Relaxed structures from a DFT study of a 3-layer stack of BN in Ab Bc Ab stacking; sites lettered from the bottom, anions in capitals

They can include metastable forms, forms that only their symmetry keeps from distorting, and reference structures, such as a clean host or a free molecule. Many lattices were held, and may come from another functional.

A free-standing sheet (3 B and 3 N atoms), relaxed in r2SCAN+rVV10:
6
Lattice="2.1632 -1.2489 0 2.1632 1.2489 0 0 0 21" pbc="T T F"
N 0 0 7.219
B 1.442 0 7.221
N 1.442 0 10.5
B 2.884 0 10.5
N 0 0 13.781
B 1.442 0 13.779

A free-standing sheet (3 B and 3 N atoms), relaxed in rev-vdW-DF2:
6
Lattice="2.1726 -1.2544 0 2.1726 1.2544 0 0 0 21" pbc="T T F"
N 0 0 7.226
B 1.448 0 7.227
N 1.448 0 10.5
B 2.897 0 10.5
N 0 0 13.774
B 1.448 0 13.773

A free-standing sheet (1 B and 1 N atoms), relaxed in LDA with the lattice free:
2
Lattice="2.156 -1.2447 0 2.156 1.2447 0 0 0 14" pbc="T T F"
N 0 0 7
B 1.437 0 7

A free-standing sheet (3 B and 3 N atoms), relaxed in LDA:
6
Lattice="2.156 -1.2447 0 2.156 1.2447 0 0 0 21" pbc="T T F"
N 0 0 7.272
B 1.437 0 7.275
N 1.437 0 10.5
B 2.875 0 10.5
N 0 0 13.728
B 1.437 0 13.725
